Relaxed structures from a DFT study of the (11-22) twin boundary in WC-type TaN

They can include metastable forms and reference structures, such as a clean host or a free molecule. Learned potentials proposed many of the starting structures, and made any amorphous part.

One form of the boundary (TaN), relaxed in r2SCAN:
{"group": "P2_12_12", "cell": {"a": 4.116, "b": 28.573, "c": 5.086}, "sites": [["N", "2a", 0, 0, 0.4329], ["N", "4c", 0.0107, 0.572, 0.5667], ["N", "4c", 0.0257, 0.8551, 0.4332], ["N", "4c", 0.0649, 0.7135, 0.5569], ["N", "4c", 0.2179, 0.3242, 0.0712], ["N", "4c", 0.2359, 0.1083, 0.9359], ["N", "4c", 0.2451, 0.464, 0.067], ["Ta", "2b", 0, 0.5, 0.4001], ["Ta", "4c", 0.0097, 0.928, 0.5989], ["Ta", "4c", 0.0235, 0.644, 0.3987], ["Ta", "4c", 0.0365, 0.7841, 0.6272], ["Ta", "4c", 0.2334, 0.1812, 0.0964], ["Ta", "4c", 0.2376, 0.3918, 0.9016], ["Ta", "4c", 0.2456, 0.036, 0.0999]]}

One form of the boundary (48 N and 48 Ta atoms), relaxed in r2SCAN:
96
Lattice="5.0862 4.1164 0 -5.0862 4.1164 0 0 0 26.4506" pbc="T T T"
N 1.282 1.554 0.539
Ta 0.436 3.611 0.534
N 1.288 5.671 0.539
Ta 0.437 7.73 0.536
N -1.26 2.608 1.581
Ta -2.106 4.667 1.572
Ta 2.985 4.662 1.568
N -1.262 6.728 1.566
Ta 0.433 1.585 2.606
N 1.278 3.649 2.582
N -3.797 3.658 2.594
Ta 0.443 5.716 2.591
Ta 2.964 2.651 3.635
N -1.272 4.741 3.632
N 3.814 4.711 3.643
Ta -2.105 2.67 3.66
N 1.326 5.757 4.533
Ta 0.457 3.718 4.622
N 1.251 1.673 4.652
Ta 0.427 7.781 4.667
N -1.199 2.86 5.638
N -1.273 6.871 5.588
Ta 2.859 4.713 5.707
Ta -2.106 4.839 5.806
Ta 0.25 1.613 6.625
Ta -0.295 6.867 7.523
N 3.796 4.769 7.645
N -1.311 5.058 7.646
Ta 2.136 5.715 8.627
Ta -2.972 5.772 8.639
N -3.844 3.719 8.726
N 1.326 3.773 8.786
Ta -0.433 0.63 9.616
Ta -0.405 4.677 9.568
N -1.238 6.81 9.631
N -1.332 2.656 9.736
N 1.264 1.612 10.681
Ta -2.985 3.651 10.671
Ta 2.123 3.664 10.693
N 1.257 5.703 10.675
Ta -0.451 2.607 11.702
N -1.273 4.667 11.694
N 3.814 4.668 11.718
Ta -0.432 6.714 11.689
N -3.831 3.613 12.738
N 1.258 3.613 12.75
Ta -2.977 5.667 12.734
Ta 2.105 5.666 12.744
Ta -0.437 0.503 13.761
N -1.288 2.562 13.765
Ta -0.436 4.622 13.759
N -1.282 6.679 13.764
N 1.262 1.505 14.791
Ta -2.985 3.571 14.793
Ta 2.106 3.566 14.797
N 1.26 5.625 14.806
Ta -0.443 2.517 15.816
N -1.278 4.584 15.808
N 3.797 4.575 15.819
Ta -0.433 6.647 15.832
N -3.814 3.522 16.869
N 1.272 3.492 16.857
Ta -2.964 5.582 16.86
Ta 2.105 5.563 16.886
N -1.326 2.475 17.758
Ta -0.457 4.515 17.847
Ta -0.427 0.452 17.892
N -1.251 6.56 17.877
N 1.273 1.362 18.813
Ta -2.859 3.52 18.932
N 1.199 5.373 18.863
Ta 2.106 3.393 19.032
Ta -0.25 6.619 19.85
Ta 0.295 1.366 20.749
N 1.311 3.174 20.871
N -3.796 3.464 20.87
Ta -2.136 2.518 21.852
Ta 2.972 2.461 21.864
N -1.326 4.459 22.011
N 3.844 4.513 21.952
Ta 0.405 3.556 22.794
Ta 0.433 7.603 22.841
N 1.238 1.423 22.857
N 1.332 5.577 22.962
N -1.257 2.529 23.901
Ta -2.123 4.569 23.919
Ta 2.985 4.582 23.897
N -1.264 6.621 23.906
Ta 0.432 1.519 24.914
N -3.814 3.565 24.944
N 1.273 3.566 24.919
Ta 0.451 5.626 24.927
Ta -2.105 2.566 25.969
Ta 2.977 2.566 25.959
N -1.258 4.619 25.975
N 3.831 4.62 25.963

One form of the boundary (TaN), relaxed in r2SCAN:
{"group": "P2_1", "cell": {"a": 4.116, "b": 28.331, "c": 5.086, "beta": 90.0}, "sites": [["N", "2a", 0.0057, 0.4317, 0.5287], ["N", "2a", 0.0257, 0.5768, 0.5279], ["N", "2a", 0.1017, 0.7211, 0.4922], ["N", "2a", 0.1747, 0.1838, 0.9847], ["N", "2a", 0.2052, 0.3231, 0.0131], ["N", "2a", 0.2288, 0.0407, 0.971], ["N", "2a", 0.2512, 0.8963, 0.97], ["N", "2a", 0.2603, 0.4682, 0.0295], ["N", "2a", 0.2854, 0.6145, 0.0305], ["N", "2a", 0.3369, 0.7532, 0.9787], ["N", "2a", 0.4554, 0.1458, 0.4679], ["N", "2a", 0.4841, 0.0042, 0.471], ["N", "2a", 0.4973, 0.3583, 0.5266], ["Ta", "2a", 0.0081, 0.358, 0.3598], ["Ta", "2a", 0.0159, 0.5041, 0.3625], ["Ta", "2a", 0.0313, 0.6506, 0.363], ["Ta", "2a", 0.163, 0.2514, 0.8147], ["Ta", "2a", 0.216, 0.1133, 0.1395], ["Ta", "2a", 0.2406, 0.968, 0.1374], ["Ta", "2a", 0.2442, 0.3953, 0.8588], ["Ta", "2a", 0.27, 0.5405, 0.8632], ["Ta", "2a", 0.2939, 0.8229, 0.116], ["Ta", "2a", 0.2946, 0.6863, 0.8336], ["Ta", "2a", 0.3617, 0.7809, 0.5903], ["Ta", "2a", 0.4754, 0.0769, 0.6366], ["Ta", "2a", 0.4918, 0.931, 0.6372]]}

One form of the boundary (TaN), relaxed in r2SCAN:
{"group": "P2_1", "cell": {"a": 4.116, "b": 26.361, "c": 5.086, "beta": 90.0}, "sites": [["N", "2a", 0.0048, 0.423, 0.7651], ["N", "2a", 0.027, 0.5794, 0.7629], ["N", "2a", 0.206, 0.1946, 0.7461], ["N", "2a", 0.2266, 0.7336, 0.7311], ["N", "2a", 0.229, 0.0399, 0.7348], ["N", "2a", 0.2399, 0.3103, 0.2706], ["N", "2a", 0.249, 0.8843, 0.7358], ["N", "2a", 0.2604, 0.4619, 0.2649], ["N", "2a", 0.2787, 0.6186, 0.267], ["N", "2a", 0.4443, 0.1515, 0.2326], ["N", "2a", 0.484, 0.0009, 0.2348], ["N", "2a", 0.4893, 0.3427, 0.7629], ["Ta", "2a", 0.0058, 0.8455, 0.4025], ["Ta", "2a", 0.0157, 0.501, 0.5985], ["Ta", "2a", 0.0414, 0.6599, 0.5947], ["Ta", "2a", 0.221, 0.1181, 0.9031], ["Ta", "2a", 0.2398, 0.962, 0.9019], ["Ta", "2a", 0.2516, 0.3835, 0.098], ["Ta", "2a", 0.2551, 0.8042, 0.8946], ["Ta", "2a", 0.2694, 0.5401, 0.0995], ["Ta", "2a", 0.2824, 0.6965, 0.0715], ["Ta", "2a", 0.4424, 0.2622, 0.5821], ["Ta", "2a", 0.4737, 0.0789, 0.4004], ["Ta", "2a", 0.4944, 0.9226, 0.4012]]}

The boundary's supercell (104 N and 104 Ta atoms), relaxed in r2SCAN:
208
Lattice="5.0862 8.2328 0 -5.0862 8.2328 0 0 0 28.5734" pbc="T T T"
N -2.199 5.145 0.487
N 2.888 5.145 0.487
Ta -3.048 7.203 0.487
Ta 2.038 7.203 0.487
N -2.199 9.261 0.487
N 2.888 9.261 0.487
Ta -3.048 11.319 0.487
Ta 2.038 11.319 0.487
N 0.344 2.078 1.517
Ta -0.504 4.134 1.517
N 0.345 6.194 1.517
Ta -0.504 8.25 1.517
Ta 4.582 8.25 1.517
N 0.345 10.311 1.517
Ta -0.504 12.367 1.517
N 0.345 14.427 1.517
Ta -3.042 5.185 2.544
Ta 2.044 5.185 2.544
N -2.2 7.247 2.543
N 2.886 7.247 2.543
Ta -3.042 9.301 2.543
Ta 2.044 9.301 2.544
N -2.2 11.364 2.543
N 2.886 11.364 2.543
Ta -0.497 2.109 3.579
N 0.329 4.174 3.581
Ta -0.497 6.225 3.579
N -4.757 8.29 3.581
N 0.329 8.29 3.581
Ta -0.497 10.342 3.579
N 0.329 12.407 3.581
Ta -0.497 14.458 3.579
N -2.199 5.251 4.627
N 2.887 5.251 4.627
Ta -3.055 7.3 4.603
Ta 2.031 7.3 4.603
N -2.2 9.367 4.627
N 2.887 9.367 4.627
Ta -3.055 11.417 4.603
Ta 2.032 11.417 4.603
N 0.366 2.19 5.509
N 0.366 6.306 5.509
N 0.366 10.423 5.509
N 0.366 14.539 5.509
Ta -0.486 4.184 5.665
Ta -0.486 8.301 5.665
Ta 4.6 8.301 5.665
Ta -0.486 12.417 5.665
N -2.251 7.47 6.588
N 2.835 7.471 6.588
N -2.251 11.587 6.588
N 2.835 11.588 6.589
Ta -3.187 5.296 6.655
Ta 1.899 5.296 6.655
Ta -3.187 9.412 6.655
Ta 1.899 9.412 6.655
Ta -1.899 3.239 8.606
Ta -1.899 7.355 8.606
Ta 3.187 7.355 8.606
Ta -1.9 11.472 8.606
N -2.835 5.413 8.673
N 2.251 5.413 8.673
N -2.835 9.53 8.673
N 2.251 9.53 8.672
Ta 0.486 2.128 9.596
Ta 0.486 6.244 9.596
Ta 0.486 10.36 9.596
Ta 0.486 14.477 9.596
N -0.366 4.25 9.752
N -0.366 8.366 9.752
N 4.72 8.366 9.752
N -0.366 12.482 9.752
N -2.887 7.31 10.634
N 2.2 7.311 10.634
N -2.887 11.427 10.635
N 2.2 11.427 10.634
Ta -2.032 5.243 10.658
Ta 3.055 5.244 10.658
Ta -2.032 9.36 10.658
Ta 3.055 9.36 10.658
N -0.329 2.117 11.68
Ta 0.497 4.168 11.682
N -0.329 6.234 11.68
Ta -4.589 8.285 11.682
Ta 0.497 8.285 11.682
N -0.329 10.35 11.68
Ta 0.497 12.401 11.682
N -0.329 14.466 11.68
N -2.886 5.19 12.718
N 2.2 5.19 12.718
Ta -2.044 7.244 12.718
Ta 3.042 7.244 12.718
N -2.886 9.307 12.718
N 2.2 9.307 12.718
Ta -2.044 11.361 12.718
Ta 3.042 11.361 12.718
Ta 0.504 2.077 13.744
N -0.345 4.137 13.744
Ta 0.504 6.193 13.744
N -0.345 8.254 13.744
N 4.742 8.254 13.744
Ta 0.504 10.31 13.744
N -0.345 12.37 13.744
Ta 0.504 14.426 13.744
Ta -2.038 5.146 14.774
Ta 3.048 5.146 14.774
N -2.888 7.204 14.774
N 2.199 7.204 14.774
Ta -2.038 9.263 14.774
Ta 3.048 9.263 14.774
N -2.888 11.321 14.774
N 2.199 11.321 14.774
N -0.345 2.039 15.804
Ta 0.504 4.099 15.804
N -0.345 6.155 15.804
Ta -4.582 8.216 15.804
Ta 0.504 8.216 15.804
N -0.345 10.272 15.804
Ta 0.504 12.332 15.804
N -0.345 14.388 15.804
N -2.886 5.102 16.83
N 2.2 5.102 16.83
Ta -2.044 7.164 16.83
Ta 3.042 7.164 16.83
N -2.886 9.218 16.83
N 2.2 9.219 16.83
Ta -2.044 11.281 16.83
Ta 3.042 11.281 16.83
Ta 0.497 2.008 17.865
N -0.329 4.059 17.868
Ta 0.497 6.124 17.866
N -0.329 8.175 17.868
N 4.757 8.175 17.868
Ta 0.497 10.241 17.866
N -0.329 12.292 17.868
Ta 0.497 14.357 17.866
Ta -2.032 5.049 18.89
Ta 3.055 5.049 18.89
N -2.887 7.098 18.914
N 2.2 7.098 18.913
Ta -2.031 9.165 18.89
Ta 3.055 9.165 18.889
N -2.887 11.215 18.914
N 2.199 11.215 18.914
N -0.366 1.927 19.796
N -0.366 6.043 19.796
N -0.366 10.16 19.796
N -0.366 14.276 19.796
Ta 0.486 4.048 19.951
Ta -4.6 8.165 19.951
Ta 0.486 8.165 19.951
Ta 0.486 12.281 19.952
N -2.835 4.878 20.875
N 2.251 4.878 20.875
Ta -1.899 7.053 20.941
Ta 3.187 7.054 20.941
N -2.835 8.995 20.875
N 2.251 8.995 20.875
Ta -1.899 11.17 20.941
Ta 3.187 11.169 20.942
Ta 1.9 4.994 22.893
Ta -3.187 9.111 22.893
Ta 1.899 9.111 22.893
Ta 1.899 13.227 22.893
N -2.251 6.936 22.959
N 2.835 6.936 22.959
N -2.251 11.052 22.959
N 2.835 11.052 22.959
Ta -0.486 1.989 23.883
Ta -0.486 6.105 23.883
Ta -0.486 10.222 23.883
Ta -0.486 14.338 23.883
N 0.366 3.983 24.039
N -4.72 8.1 24.038
N 0.366 8.1 24.039
N 0.366 12.216 24.039
N -2.2 5.039 24.921
N 2.887 5.039 24.921
Ta -3.055 7.106 24.945
Ta 2.032 7.106 24.945
N -2.2 9.155 24.921
N 2.887 9.155 24.921
Ta -3.055 11.222 24.945
Ta 2.032 11.222 24.945
N 0.329 1.999 25.967
Ta -0.497 4.065 25.969
N 0.329 6.116 25.967
Ta -0.497 8.181 25.969
Ta 4.589 8.181 25.969
N 0.329 10.232 25.967
Ta -0.497 12.297 25.969
N 0.329 14.349 25.967
Ta -3.042 5.105 27.004
Ta 2.044 5.105 27.004
N -2.2 7.159 27.004
N 2.886 7.159 27.004
Ta -3.042 9.221 27.004
Ta 2.044 9.221 27.004
N -2.2 11.275 27.004
N 2.886 11.275 27.004
Ta -0.504 2.039 28.031
N 0.345 4.095 28.031
Ta -0.504 6.156 28.031
N -4.742 8.212 28.031
N 0.345 8.212 28.031
Ta -0.504 10.272 28.031
N 0.345 12.328 28.031
Ta -0.504 14.389 28.031

The cleaved cell (26 N and 26 Ta atoms, net moment 0.1 μB), relaxed in r2SCAN:
52
Lattice="5.0862 0 0 0 4.1164 0 0 0 41.5734" pbc="T T F"
N 2.266 1.367 7.503
Ta 3.105 3.153 7.525
Ta 0.474 2.143 8.475
N 4.716 0.106 8.606
Ta 3.053 1.134 9.525
N 2.226 3.199 9.514
Ta 0.509 0.056 10.548
N 4.768 2.121 10.545
N 2.214 1.08 11.591
Ta 3.055 3.13 11.591
N 4.753 0.026 12.614
Ta 0.516 2.082 12.611
Ta 3.059 1.034 13.644
N 2.209 3.092 13.646
N 4.752 2.043 14.674
Ta 0.514 4.103 14.673
N 2.21 0.99 15.7
Ta 3.052 3.052 15.7
Ta 0.506 2.012 16.735
N 4.767 4.063 16.738
Ta 3.063 0.937 17.759
N 2.208 2.986 17.784
N 4.729 1.931 18.665
Ta 0.494 4.052 18.82
N 2.258 0.766 19.745
Ta 3.195 2.942 19.812
Ta 1.895 0.883 21.761
N 2.832 2.824 21.828
Ta 4.595 1.994 22.753
N 0.361 3.989 22.908
N 2.881 0.928 23.79
Ta 2.026 2.995 23.814
N 0.323 2.005 24.836
Ta 4.583 4.07 24.839
Ta 2.037 0.994 25.873
N 2.88 3.048 25.873
Ta 4.575 2.045 26.901
N 0.337 4.101 26.9
N 2.881 1.034 27.927
Ta 2.031 3.092 27.929
Ta 4.574 0.024 28.963
N 0.337 2.085 28.959
Ta 2.035 1.072 29.982
N 2.875 3.138 29.982
N 0.321 0.063 31.028
Ta 4.581 2.114 31.025
Ta 2.036 3.193 32.049
N 2.864 1.141 32.06
N 0.374 2.164 32.968
Ta 4.616 0.085 33.098
Ta 1.985 1.095 34.048
N 2.824 3.425 34.07
